Relaxed point defects in Ac2O2Te (I4/mmm)

Each is one defect in a periodic cell, named by the atoms that it adds and removes. Nearby atoms may have rearranged, and its site needn't be the most stable one. Unless it was free, the lattice is the bulk crystal's, which may come from another functional.

Te in place of one Ac atom (Ac19O20Te11, charge -1), relaxed in r2SCAN+rVV10:
50
Lattice="6.3605 2.1202 6.7665 6.3605 -6.3605 -6.7665 -2.1202 10.6008 -6.7665" pbc="T T T"
O 4.239 2.013 -10.144
O 6.456 4.252 -10.143
Te 4.246 4.247 -9.765
Ac 0.003 8.48 -8.867
Ac 4.243 0.019 -8.82
Te 6.366 -2.139 -6.748
Te 6.433 2.056 -6.704
Te 2.06 6.43 -6.71
Te 6.434 6.414 -6.704
Ac 4.243 4.248 -4.776
Ac 8.508 -4.214 -4.658
Ac 8.455 4.215 -4.653
Ac 4.26 0.001 -4.632
Ac 8.476 0.006 -4.602
Ac 0.026 8.453 -4.646
Ac 4.244 8.47 -4.626
O 6.369 -4.166 -3.363
O 4.248 -2.124 -3.365
O 8.479 -2.13 -3.361
O 2.144 -0.005 -3.377
O 4.248 2.14 -3.418
O 2.136 4.246 -3.418
O 6.351 4.238 -3.409
O 4.251 6.343 -3.394
O 0.003 6.363 -3.353
O 8.402 6.361 -3.351
O 2.123 8.474 -3.359
O 6.367 8.479 -3.357
O 4.237 10.587 -3.369
O 6.364 -0.013 -3.327
O 10.603 0.015 -3.343
O 8.474 2.127 -3.348
Ac 2.136 2.134 -2.153
Ac 6.363 -2.141 -2.054
Ac 10.608 -2.127 -2.102
Ac 6.347 2.143 -2.115
Ac 2.138 6.346 -2.119
Ac 6.363 6.342 -2.086
Ac 2.113 10.604 -2.072
Te 4.252 0.026 0.012
Te 8.486 -0.009 0.042
Te 4.213 4.246 0.02
Te 4.239 8.47 0.011
Te 8.401 4.18 0.06
Ac 10.571 -2.101 2.117
Ac 6.371 2.114 2.144
Ac 6.356 6.371 2.131
O 4.233 2.127 3.381
O 6.358 4.254 3.385
Te 6.395 2.121 6.63

Te in place of one Ac atom (Ac19O20Te11, charge -3), relaxed in r2SCAN+rVV10:
50
Lattice="6.3605 2.1202 6.7665 6.3605 -6.3605 -6.7665 -2.1202 10.6008 -6.7665" pbc="T T T"
Ac 2.178 6.314 -11.303
O 4.238 1.731 -10.663
Ac 4.215 0.168 -8.947
Ac -0.05 8.471 -8.854
Te 4.789 3.646 -8.145
Te 6.353 -2.049 -6.792
Te 2.062 6.398 -6.756
Te 6.506 6.584 -6.654
Te 6.434 2.052 -6.643
Ac 4.231 4.251 -4.785
Ac 8.461 -4.195 -4.673
Ac 8.483 4.314 -4.682
Ac 0.018 8.495 -4.723
Ac 4.184 -0.052 -4.616
Ac 8.501 0.003 -4.591
Ac 4.241 8.496 -4.62
O 0.404 10.639 -3.882
O 6.421 -4.013 -3.52
O 4.2 2.112 -3.453
O 8.33 6.335 -3.468
O 2.072 -0.003 -3.352
O 6.341 -0.018 -3.414
O 10.595 0.071 -3.361
O 8.41 2.116 -3.373
O 2.132 4.233 -3.438
O 6.301 4.213 -3.413
O 4.251 6.339 -3.449
O 4.177 10.609 -3.359
O 4.19 -2.097 -3.313
O 8.524 -2.031 -3.327
O 0.043 6.351 -3.338
O 2.138 8.443 -3.345
O 6.323 8.505 -3.328
Ac 2.118 2.139 -2.154
Ac 2.161 6.341 -2.156
Ac 1.966 10.631 -2.166
Ac 6.376 -2.165 -2.096
Ac 6.321 2.123 -2.15
Ac 6.399 6.325 -2.14
Ac 10.596 -2.053 -2.043
Te 0.027 0.043 -0.051
Te 4.301 0.036 -0.113
Te 4.191 8.406 -0.103
Te 8.465 0.042 0.029
Te 4.172 4.252 -0.002
Te 8.244 4.101 0.132
Ac 6.342 6.401 2.131
Ac 6.291 2.136 2.172
O 6.339 4.294 3.416
O 4.226 2.223 3.463

Te in place of one Ac atom (Ac19O20Te11, charge -5), relaxed in r2SCAN+rVV10:
50
Lattice="6.3605 2.1202 6.7665 6.3605 -6.3605 -6.7665 -2.1202 10.6008 -6.7665" pbc="T T T"
Ac 4.283 0.283 -8.85
Ac -0.074 8.48 -8.842
Te 4.697 3.728 -8.614
Te 6.374 -2.094 -6.815
Te 2.028 6.465 -6.704
Te 6.447 6.568 -6.702
Te 6.615 1.855 -6.44
Ac 4.263 4.208 -4.924
Ac 8.472 -4.151 -4.652
Ac 8.459 4.248 -4.668
Ac 4.233 -0.052 -4.601
Ac -0.025 8.532 -4.641
Ac 4.194 8.508 -4.595
Ac 8.538 0.043 -4.462
O 10.565 3.551 -4.082
O 0.649 10.693 -4.053
O 6.372 -3.842 -3.694
O 8.133 6.354 -3.658
O 4.202 2.11 -3.479
O 2.162 4.228 -3.468
O 4.251 6.319 -3.505
O 6.266 4.185 -3.423
O 4.153 -2.092 -3.301
O 2.067 0.008 -3.349
O 6.345 -0.044 -3.314
O 10.659 0.09 -3.275
O 0.092 6.359 -3.278
O 2.139 8.429 -3.287
O 6.287 8.533 -3.332
O 4.153 10.618 -3.342
O 8.541 -2.047 -3.245
O 8.417 2.12 -3.182
Ac 2.138 2.154 -2.179
Ac 6.363 6.319 -2.188
Ac 6.353 -2.19 -2.084
Ac 6.301 2.133 -2.122
Ac 2.186 6.331 -2.114
Ac 1.867 10.606 -2.112
Ac 10.619 -2.042 -1.993
Te 4.305 0.05 -0.168
Te 4.275 8.365 -0.182
Te 0.027 0.013 -0.029
Te 4.182 4.241 0.039
Te 8.468 0.051 0.084
Te 8.234 4.127 0.168
Ac 10.6 -2.14 2.178
Ac 6.268 2.132 2.218
Ac 6.342 6.442 2.177
O 6.348 4.3 3.435
O 4.241 2.256 3.533

Te in place of one Ac atom (Ac19O20Te11, charge -2, atomic moments summing to 0.6 μB), relaxed in r2SCAN+rVV10:
50
Lattice="6.3605 2.1202 6.7665 6.3605 -6.3605 -6.7665 -2.1202 10.6008 -6.7665" pbc="T T T"
O 4.249 1.883 -10.365
O 6.623 4.253 -10.372
Ac 4.24 0.049 -8.934
Ac -0.028 8.482 -8.888
Te 4.28 4.245 -7.885
Te 6.353 2.196 -6.894
Te 2.125 6.282 -6.874
Te 6.37 -2.038 -6.816
Te 6.468 6.477 -6.761
Ac 8.457 -4.256 -4.628
Ac 4.208 -0.033 -4.644
Ac 8.497 -0.013 -4.641
Ac 4.259 4.21 -4.647
Ac 8.52 4.285 -4.631
Ac -0.029 8.534 -4.628
Ac 4.26 8.482 -4.645
O 6.377 -3.968 -3.599
O 8.245 6.357 -3.573
O 4.188 -2.08 -3.351
O 8.533 -2.062 -3.361
O 2.092 0.002 -3.379
O 6.357 -0.021 -3.434
O 10.616 0.021 -3.407
O 4.225 2.075 -3.387
O 8.446 2.078 -3.388
O 2.127 4.217 -3.393
O 6.351 4.172 -3.363
O 0.051 6.333 -3.399
O 4.258 6.345 -3.419
O 2.165 8.442 -3.39
O 6.322 8.511 -3.351
Ac 6.376 -2.154 -2.151
Ac 2.145 6.353 -2.151
Ac 2.079 10.617 -2.153
Ac 10.612 -2.089 -2.098
Ac 2.118 2.112 -2.116
Ac 6.365 2.078 -2.122
Ac 6.405 6.331 -2.148
Te 0.024 0.023 -0.04
Te 4.273 -0.029 -0.044
Te 8.489 0 0.008
Te 4.218 4.222 -0.016
Te 4.236 8.445 -0.038
Te 8.334 4.11 0.067
Ac 6.33 2.127 2.128
Ac 6.369 6.363 2.116
Ac 10.637 -2.15 2.162
O 6.343 0.003 3.362
O 4.268 2.18 3.417
O 6.369 4.262 3.387

Te in place of one Ac atom (Ac19O20Te11, charge -4, atomic moments summing to 0.6 μB), relaxed in r2SCAN+rVV10:
50
Lattice="6.3605 2.1202 6.7665 6.3605 -6.3605 -6.7665 -2.1202 10.6008 -6.7665" pbc="T T T"
O 4.213 1.666 -10.729
Ac 4.247 0.24 -8.901
Ac -0.058 8.473 -8.856
Te 4.724 3.726 -8.281
Te 6.354 -2.095 -6.797
Te 2.042 6.432 -6.733
Te 6.494 6.6 -6.655
Te 6.539 1.904 -6.547
Ac 4.244 4.23 -4.847
Ac 8.466 -4.169 -4.679
Ac 8.457 4.269 -4.706
Ac -0.001 8.508 -4.708
Ac 4.219 -0.051 -4.613
Ac 4.225 8.499 -4.611
Ac 8.515 0.026 -4.536
O 0.457 10.664 -3.949
O 6.408 -3.969 -3.585
O 8.265 6.327 -3.559
O 4.203 2.111 -3.462
O 4.255 6.333 -3.468
O 2.077 0.001 -3.357
O 6.345 -0.036 -3.351
O 2.141 4.235 -3.45
O 6.288 4.198 -3.425
O 4.163 10.608 -3.351
O 4.183 -2.098 -3.311
O 8.53 -2.046 -3.295
O 10.628 0.088 -3.315
O 8.422 2.124 -3.288
O 0.057 6.368 -3.322
O 2.133 8.445 -3.331
O 6.316 8.513 -3.333
Ac 2.125 2.145 -2.168
Ac 6.397 6.318 -2.167
Ac 6.37 -2.189 -2.089
Ac 6.317 2.126 -2.137
Ac 2.167 6.347 -2.134
Ac 1.903 10.621 -2.147
Ac 10.604 -2.05 -2.024
Te 0.023 0.021 -0.058
Te 4.3 0.044 -0.13
Te 4.25 8.396 -0.132
Te 4.177 4.254 0.007
Te 8.465 0.054 0.055
Te 8.225 4.105 0.148
Ac 10.644 -2.162 2.204
Ac 6.284 2.131 2.192
Ac 6.339 6.421 2.151
O 6.343 4.293 3.418
O 4.227 2.229 3.48

Ac in place of one O atom (Ac21O19Te10, charge +1, atomic moments summing to 0.9 μB), loosely relaxed in r2SCAN+rVV10:
50
Lattice="6.3605 2.1202 6.7665 6.3605 -6.3605 -6.7665 -2.1202 10.6008 -6.7665" pbc="T T T"
O 4.288 2.075 -10.151
O 6.366 4.203 -10.154
Ac 2.422 6.386 -9.169
Ac 4.25 -0.056 -8.887
Ac 4.492 3.942 -8.74
Te 6.376 -2.116 -6.82
Te 2.143 2.12 -6.761
Te 6.236 6.275 -6.825
Te 6.428 2.078 -6.736
Te 2.131 6.338 -6.132
Ac 8.526 0.064 -4.757
Ac 0.036 8.456 -4.663
Ac 8.386 -4.254 -4.641
Ac 4.274 -0.018 -4.623
Ac 4.238 4.188 -4.618
Ac 8.509 4.276 -4.619
Ac 4.293 8.474 -4.59
O 8.463 -2.064 -3.477
O 2.114 -0.002 -3.419
O 10.597 0.032 -3.449
O 6.44 0.072 -3.434
O 4.264 2.084 -3.362
O 8.502 2.152 -3.415
O 6.369 4.236 -3.371
O -0.011 6.353 -3.351
O 6.459 8.499 -3.391
O 2.134 4.2 -3.336
O 4.266 6.332 -3.335
O 2.15 8.506 -3.344
O 4.314 -2.045 -3.22
O 8.511 6.312 -3.218
Ac 10.625 -2.139 -2.286
Ac 1.977 -1.962 -2.099
Ac 2.124 2.114 -2.108
Ac 6.394 2.147 -2.12
Ac 6.229 6.236 -2.055
Ac 2.101 6.348 -2.139
Ac 2.14 10.622 -2.132
Ac 6.652 -1.775 -1.982
Te 4.243 -0.015 -0.001
Te 8.484 0.16 0.007
Te 4.23 4.224 0.009
Te 4.292 8.504 -0.041
Ac 10.458 -2.168 1.326
Ac 6.336 2.138 2.045
Ac 6.378 6.348 2.127
O 6.362 0.036 3.345
O 4.207 2.08 3.305
O 6.403 4.216 3.328
Te 6.374 2.088 6.718

Ac in place of one O atom (Ac21O19Te10, charge +3), loosely relaxed in r2SCAN+rVV10:
50
Lattice="6.3605 2.1202 6.7665 6.3605 -6.3605 -6.7665 -2.1202 10.6008 -6.7665" pbc="T T T"
O 4.275 2.068 -10.155
O 6.345 4.236 -10.163
Ac 2.358 6.402 -8.988
Ac 4.252 -0.078 -8.885
Ac 4.473 3.9 -8.766
Te 6.242 6.378 -6.885
Te 6.33 -2.156 -6.775
Te 2.147 2.121 -6.785
Te 6.428 2.11 -6.74
Te 2.145 6.327 -6.028
Ac 8.554 0.063 -4.78
Ac 8.492 -4.251 -4.699
Ac 4.269 0.009 -4.65
Ac 0.027 8.456 -4.662
Ac 4.244 4.174 -4.615
Ac 8.518 4.25 -4.636
Ac 4.263 8.489 -4.568
O 8.494 -2.09 -3.484
O 6.446 0.075 -3.458
O 2.115 0.008 -3.442
O 10.596 -0.015 -3.43
O 4.271 2.086 -3.364
O 8.516 2.14 -3.431
O 6.393 4.249 -3.385
O 6.525 8.498 -3.391
O 4.319 -2.141 -3.302
O 2.132 4.188 -3.336
O -0.021 6.346 -3.35
O 4.276 6.337 -3.332
O 8.553 6.433 -3.291
O 2.138 8.512 -3.34
Ac 10.646 -2.143 -2.25
Ac 1.953 -1.917 -2.104
Ac 6.643 -1.763 -2.079
Ac 2.129 2.12 -2.114
Ac 6.405 2.154 -2.134
Ac 2.091 6.344 -2.138
Ac 2.124 10.616 -2.13
Ac 6.208 6.21 -2.045
Te 4.318 8.515 -0.059
Te 12.671 -4.226 -0.004
Te 4.245 -0.06 -0.027
Te 8.497 0.069 0.001
Te 4.218 4.202 -0.005
Ac 10.417 -2.146 1.525
Ac 6.339 2.143 2.021
Ac 6.37 6.334 2.13
O 4.218 2.109 3.304
O 6.373 4.201 3.342
O 6.355 0.052 3.36

Ac in place of one O atom (Ac21O19Te10, charge +5), loosely relaxed in r2SCAN+rVV10:
50
Lattice="6.3605 2.1202 6.7665 6.3605 -6.3605 -6.7665 -2.1202 10.6008 -6.7665" pbc="T T T"
O 4.244 1.987 -10.09
O 6.063 4.394 -10.104
Ac 3.67 6.453 -9.705
Ac 0.02 8.458 -8.904
Ac 4.39 3.58 -8.492
Te 6.085 6.299 -7.009
Te 2.148 6.371 -6.81
Te 10.513 6.358 -6.763
Te 2.092 2.09 -6.666
Te 6.244 -2.302 -6.602
Te 6.461 2.021 -6.648
Ac 8.449 -0.033 -4.679
Ac 8.563 4.191 -4.67
Ac -0.07 8.449 -4.67
Ac 4.322 0.027 -4.557
Ac 4.208 4.292 -4.587
Ac 4.068 8.486 -4.569
O 6.421 8.469 -3.566
O 10.536 -0.113 -3.421
O 8.505 2.131 -3.414
O 4.276 2.186 -3.36
O 2.101 4.247 -3.375
O 6.463 4.411 -3.431
O -0.032 6.318 -3.403
O 8.769 6.678 -3.404
O 1.996 8.516 -3.351
O 8.165 -2.314 -3.315
O 2.202 -0.053 -3.349
O 6.42 0.164 -3.263
O 4.212 6.412 -3.328
O 4.224 10.578 -3.338
O 4.545 -2.267 -3.213
Ac 10.616 -2.204 -2.247
Ac 10.605 1.923 -2.131
Ac 2.12 2.132 -2.13
Ac 6.389 2.366 -2.116
Ac 2.065 6.336 -2.084
Ac 6.363 6.451 -2.118
Ac 2.097 10.617 -2.107
Ac 6.549 -1.4 -1.657
Te 4.219 4.259 -0.008
Te 4.267 8.489 -0.042
Te 4.166 0.038 0.06
Te 8.545 0.247 0.121
Ac 10.024 -2.337 1.44
Ac 2.325 2.089 1.903
Ac 6.419 2.105 2.131
Ac 6.357 6.335 2.08
O 4.225 2.079 3.3
O 6.353 4.212 3.369

Ac in place of one O atom (Ac21O19Te10, charge -1), loosely relaxed in r2SCAN+rVV10:
50
Lattice="6.3605 2.1202 6.7665 6.3605 -6.3605 -6.7665 -2.1202 10.6008 -6.7665" pbc="T T T"
O 4.276 2.082 -10.15
O 6.397 4.168 -10.148
Ac 2.794 6.585 -9.366
Ac 4.264 -0.033 -8.881
Ac -0.058 8.555 -8.909
Ac 4.425 3.993 -8.732
Te 6.243 6.2 -6.853
Te 6.354 -2.162 -6.798
Te 2.139 2.122 -6.762
Te 6.427 2.068 -6.75
Te 2.068 6.249 -6.346
Ac 8.515 0.04 -4.697
Ac 0.038 8.457 -4.661
Ac 4.269 -0.003 -4.631
Ac 4.244 4.206 -4.582
Ac 8.501 4.266 -4.636
Ac 4.243 8.448 -4.61
Ac 8.258 -4.218 -4.508
O 4.071 -2.045 -3.521
O 8.4 6.376 -3.465
O 8.563 -2.016 -3.421
O 2.089 0.033 -3.399
O 10.617 0.033 -3.41
O 6.423 0.053 -3.374
O 8.505 2.139 -3.388
O 6.385 4.23 -3.36
O 0.015 6.358 -3.352
O 6.393 8.474 -3.434
O 4.261 2.104 -3.324
O 2.136 4.203 -3.316
O 4.268 6.339 -3.334
O 2.149 8.47 -3.346
Ac 10.654 -2.13 -2.221
Ac 2.128 2.097 -2.062
Ac 6.39 2.157 -2.094
Ac 2.133 6.338 -2.109
Ac 6.384 6.35 -2.092
Ac 2.136 10.609 -2.129
Ac 6.73 -1.768 -1.805
Te 4.256 -0.028 0.011
Te 8.544 0.205 0.015
Te 4.253 4.247 0.011
Te 4.274 8.484 -0.02
Ac 10.287 -2.326 1.43
Ac 6.321 2.128 2.091
Ac 6.382 6.347 2.14
O 6.352 0.002 3.333
O 4.213 2.101 3.375
O 6.387 4.224 3.357
Te 6.358 2.086 6.706

Ac in place of one O atom (Ac21O19Te10, charge -3, atomic moments summing to 0.8 μB), loosely relaxed in r2SCAN+rVV10:
50
Lattice="6.3605 2.1202 6.7665 6.3605 -6.3605 -6.7665 -2.1202 10.6008 -6.7665" pbc="T T T"
O 4.242 1.964 -10.306
O 6.368 4.135 -10.17
Ac 4.331 3.791 -8.868
Ac 2.896 6.517 -8.865
Ac -0.044 8.542 -8.924
Te 6.075 6.353 -6.974
Te 6.324 -2.167 -6.79
Te 2.109 2.148 -6.761
Te 6.383 2.12 -6.787
Te 1.979 6.25 -5.973
Ac 8.545 0.075 -4.833
Ac 8.463 4.225 -4.752
Ac 4.21 -0.009 -4.654
Ac 0.034 8.428 -4.679
Ac 4.256 8.439 -4.674
Ac 8.301 -4.255 -4.561
Ac 4.213 4.22 -4.618
O 6.349 0.246 -3.73
O 8.553 -2.052 -3.577
O 8.518 6.314 -3.509
O 2.085 0.01 -3.388
O 10.597 0.015 -3.389
O 8.495 2.19 -3.437
O 6.384 4.234 -3.426
O 4.228 2.119 -3.343
O 2.12 4.153 -3.256
O -0.051 6.338 -3.271
O 4.327 6.356 -3.342
O 2.15 8.504 -3.335
O 6.528 8.5 -3.346
O 4.353 -2.035 -3.216
Ac 10.576 -2.153 -2.169
Ac 6.392 2.167 -2.16
Ac 6.755 -1.429 -2.066
Ac 10.563 2.049 -2.11
Ac 2.134 6.346 -2.11
Ac 6.412 6.333 -2.116
Ac 2.116 10.586 -2.147
Ac 2.13 2.089 -2.025
Te 4.318 8.506 -0.069
Te 4.241 -0.014 0.03
Te 4.328 4.237 -0.029
Te 4.228 12.662 -0.044
Te 8.532 0.148 0.16
Ac 10.474 -2.249 1.609
Ac 6.306 2.122 2.103
Ac 6.351 6.302 2.228
O 6.36 -0.003 3.344
O 4.199 2.076 3.375
O 6.359 4.174 3.423

Ac in place of one O atom (Ac21O19Te10, charge +2, atomic moments summing to 0.5 μB), loosely relaxed in r2SCAN+rVV10:
50
Lattice="6.3605 2.1202 6.7665 6.3605 -6.3605 -6.7665 -2.1202 10.6008 -6.7665" pbc="T T T"
O 4.278 2.064 -10.157
O 6.351 4.225 -10.161
Ac 2.353 6.384 -9.04
Ac 4.244 -0.075 -8.884
Ac 4.473 3.903 -8.76
Te 6.205 6.336 -6.868
Te 6.37 -2.122 -6.795
Te 2.143 2.133 -6.776
Te 6.425 2.099 -6.739
Te 2.132 6.344 -6.035
Ac 8.544 0.063 -4.772
Ac 8.487 -4.255 -4.689
Ac 0.034 8.455 -4.658
Ac 4.269 -0.006 -4.642
Ac 4.239 4.182 -4.62
Ac 8.514 4.264 -4.635
Ac 4.284 8.485 -4.57
O 8.468 -2.088 -3.494
O 6.44 0.075 -3.45
O 2.117 0.005 -3.435
O 10.591 0.011 -3.439
O 4.267 2.085 -3.368
O 8.506 2.148 -3.429
O 6.383 4.246 -3.386
O 6.505 8.496 -3.38
O 4.324 -2.102 -3.266
O 2.132 4.192 -3.335
O -0.023 6.349 -3.34
O 4.276 6.336 -3.331
O 8.547 6.382 -3.269
O 2.145 8.515 -3.335
Ac 10.621 -2.14 -2.246
Ac 1.97 -1.935 -2.104
Ac 6.636 -1.77 -2.055
Ac 2.127 2.116 -2.114
Ac 6.399 2.154 -2.132
Ac 2.095 6.346 -2.142
Ac 2.128 10.618 -2.127
Ac 6.216 6.215 -2.048
Te 4.309 8.505 -0.052
Te 4.241 -0.042 -0.017
Te 8.472 0.105 0.002
Te 4.225 4.207 -0.004
Te 4.223 12.707 -0.018
Ac 10.491 -2.137 1.408
Ac 6.339 2.144 2.034
Ac 6.369 6.338 2.136
O 4.217 2.085 3.305
O 6.392 4.206 3.344
O 6.361 0.047 3.363

Ac in place of one O atom (Ac21O19Te10, charge +4, atomic moments summing to 0.4 μB), loosely relaxed in r2SCAN+rVV10:
50
Lattice="6.3605 2.1202 6.7665 6.3605 -6.3605 -6.7665 -2.1202 10.6008 -6.7665" pbc="T T T"
O 4.276 2.044 -10.138
O 6.311 4.251 -10.144
Ac 2.404 6.393 -9.035
Ac 4.253 -0.106 -8.885
Ac 4.475 3.825 -8.72
Te 6.183 6.373 -6.925
Te 2.14 2.119 -6.785
Te 10.538 6.382 -6.759
Te 6.307 -2.194 -6.738
Te 6.432 2.093 -6.731
Te 2.123 6.347 -6.086
Ac 8.549 0.058 -4.782
Ac 8.524 -4.258 -4.711
Ac 0.017 8.453 -4.656
Ac 4.281 0.015 -4.639
Ac 4.233 4.187 -4.618
Ac 8.53 4.229 -4.644
Ac 4.237 8.498 -4.542
O 8.464 -2.114 -3.469
O 2.129 0.003 -3.427
O 10.592 -0.029 -3.44
O 6.452 0.095 -3.436
O 4.272 2.102 -3.37
O 8.518 2.136 -3.43
O 6.396 4.27 -3.4
O -0.017 6.338 -3.355
O 6.581 8.497 -3.358
O 4.374 -2.14 -3.274
O 2.13 4.202 -3.347
O 4.273 6.352 -3.332
O 8.608 6.447 -3.332
O 2.125 8.516 -3.34
Ac 10.651 -2.149 -2.277
Ac 1.967 -1.906 -2.08
Ac 2.131 2.132 -2.121
Ac 6.402 2.186 -2.137
Ac 2.084 6.341 -2.128
Ac 2.122 10.618 -2.124
Ac 6.645 -1.697 -2.033
Ac 6.206 6.205 -2.041
Te 4.313 8.516 -0.062
Te 4.245 -0.04 -0.01
Te 8.481 0.097 0.009
Te 4.223 4.21 -0.009
Ac 10.334 -2.192 1.429
Ac 6.361 2.142 2.024
Ac 6.37 6.337 2.116
O 4.224 2.101 3.286
O 6.378 4.203 3.332
O 6.368 0.049 3.385

Ac in place of one O atom (Ac21O19Te10, charge -2, atomic moments summing to 0.4 μB), loosely relaxed in r2SCAN+rVV10:
50
Lattice="6.3605 2.1202 6.7665 6.3605 -6.3605 -6.7665 -2.1202 10.6008 -6.7665" pbc="T T T"
O 4.246 1.967 -10.292
O 6.373 4.125 -10.173
Ac 4.214 -0.066 -8.865
Ac 4.353 3.787 -8.851
Ac 2.889 6.508 -8.935
Ac -0.043 8.54 -8.921
Te 6.064 6.323 -6.962
Te 6.352 -2.15 -6.787
Te 2.12 2.144 -6.758
Te 6.407 2.093 -6.791
Te 1.969 6.245 -6.03
Ac 8.552 0.08 -4.795
Ac 8.469 4.236 -4.735
Ac 0.035 8.428 -4.69
Ac 4.255 8.439 -4.678
Ac 4.222 -0.01 -4.647
Ac 4.215 4.221 -4.617
Ac 8.278 -4.252 -4.539
O 6.377 0.23 -3.69
O 8.541 -2.021 -3.556
O 8.519 6.325 -3.486
O 2.095 0.008 -3.384
O 10.585 0.027 -3.394
O 8.501 2.169 -3.431
O 6.385 4.239 -3.419
O 6.513 8.495 -3.369
O 4.235 2.12 -3.341
O 2.124 4.176 -3.268
O -0.035 6.338 -3.279
O 4.302 6.348 -3.345
O 2.149 8.486 -3.345
O 4.347 -2.02 -3.208
Ac 10.583 -2.154 -2.183
Ac 2.123 10.588 -2.151
Ac 6.396 2.173 -2.144
Ac 2.132 6.345 -2.145
Ac 6.412 6.34 -2.114
Ac 6.735 -1.454 -2.026
Ac 2.13 2.09 -2.031
Te 4.282 8.479 -0.067
Te 4.23 12.659 -0.051
Te 4.242 0.005 0.04
Te 4.284 4.262 -0.016
Te 8.54 0.162 0.16
Ac 10.446 -2.259 1.566
Ac 6.314 2.121 2.105
Ac 6.351 6.305 2.212
O 6.361 -0.005 3.34
O 4.196 2.079 3.373
O 6.367 4.185 3.418

Ac in place of one O atom (Ac21O19Te10, charge -4, atomic moments summing to 1.1 μB), loosely relaxed in r2SCAN+rVV10:
50
Lattice="6.3605 2.1202 6.7665 6.3605 -6.3605 -6.7665 -2.1202 10.6008 -6.7665" pbc="T T T"
O 4.214 1.952 -10.342
O 6.369 4.164 -10.208
Ac 4.208 -0.061 -8.887
Ac 4.33 3.784 -8.903
Ac -0.058 8.551 -8.89
Ac 2.864 6.499 -8.777
Te 6.078 6.372 -6.986
Te 6.319 -2.144 -6.786
Te 2.115 2.136 -6.766
Te 6.369 2.11 -6.797
Te 10.541 6.314 -6.814
Te 2.014 6.238 -5.894
Ac 8.546 0.077 -4.837
Ac 8.458 4.221 -4.77
Ac 0.025 8.441 -4.748
Ac 4.269 8.451 -4.663
Ac 8.328 -4.243 -4.6
Ac 4.208 -0.025 -4.636
Ac 4.218 4.2 -4.632
O 6.359 0.234 -3.727
O 8.546 -2.034 -3.571
O 8.514 6.312 -3.534
O 2.088 0.025 -3.384
O 10.587 0.012 -3.386
O 8.492 2.173 -3.442
O 6.39 4.231 -3.431
O 4.24 2.106 -3.342
O -0.059 6.314 -3.273
O 4.339 6.357 -3.348
O 2.166 8.513 -3.344
O 6.547 8.489 -3.306
O 4.365 -2.07 -3.202
O 2.121 4.149 -3.241
Ac 10.573 -2.153 -2.156
Ac 6.39 2.163 -2.156
Ac 2.103 10.59 -2.168
Ac 6.74 -1.441 -2.058
Ac 6.409 6.317 -2.114
Ac 2.132 6.355 -2.15
Ac 2.13 2.091 -2.005
Te 4.277 8.481 -0.078
Te 4.303 0.026 0.023
Te 4.326 4.261 -0.023
Te 8.55 0.132 0.163
Ac 10.5 -2.23 1.66
Ac 6.313 2.125 2.104
Ac 6.35 6.297 2.23
O 6.339 0.004 3.344
O 4.202 2.092 3.366
O 6.348 4.181 3.43

Ac in place of one Te atom (Ac21O20Te9, charge +1, atomic moments summing to 1.7 μB), relaxed in r2SCAN+rVV10:
50
Lattice="6.3605 2.1202 6.7665 6.3605 -6.3605 -6.7665 -2.1202 10.6008 -6.7665" pbc="T T T"
O 6.34 4.215 -10.162
O 4.241 2.077 -10.095
O 4.255 6.372 -10.081
Ac 0.017 8.471 -8.982
Ac 4.234 -0.029 -8.857
Ac 4.249 4.22 -8.867
Te 6.345 -2.388 -6.776
Te 6.382 2.046 -6.787
Te 2.123 2.12 -6.774
Te 6.687 6.34 -6.778
Te 2.208 6.371 -6.789
Ac 4.244 0.006 -4.693
Ac 8.445 0.034 -4.663
Ac 4.281 4.258 -4.691
Ac 4.255 8.454 -4.674
Ac 8.508 -4.191 -4.576
Ac 0.028 8.4 -4.577
Ac 8.442 4.189 -4.541
O 2.12 0.015 -3.459
O 10.589 0.053 -3.462
O 4.271 2.131 -3.455
O 2.159 4.28 -3.463
O 4.263 -2.086 -3.398
O 8.443 -2.054 -3.389
O 6.336 0.008 -3.39
O 4.27 6.354 -3.394
O 2.164 8.415 -3.395
O 6.341 8.449 -3.383
O 8.447 2.081 -3.321
O 6.334 4.23 -3.33
O 0.016 6.308 -3.321
O 8.486 6.347 -3.326
Ac 10.579 -2.04 -2.206
Ac 2.162 2.171 -2.242
Ac 2.1 10.553 -2.207
Ac 6.351 -2.093 -2.111
Ac 6.324 2.104 -2.093
Ac 2.161 6.327 -2.122
Ac 6.362 6.355 -2.092
Te 3.921 0.019 -0.006
Te 8.399 -0.011 0.006
Te 4.224 4.313 0.004
Te 4.261 8.748 -0.006
Ac 6.357 2.141 2.081
Ac 6.372 6.39 2.073
Ac 10.585 -2.107 2.2
O 6.351 -0.011 3.295
O 6.365 4.284 3.311
O 4.268 2.146 3.379
Ac 6.364 2.119 6.749
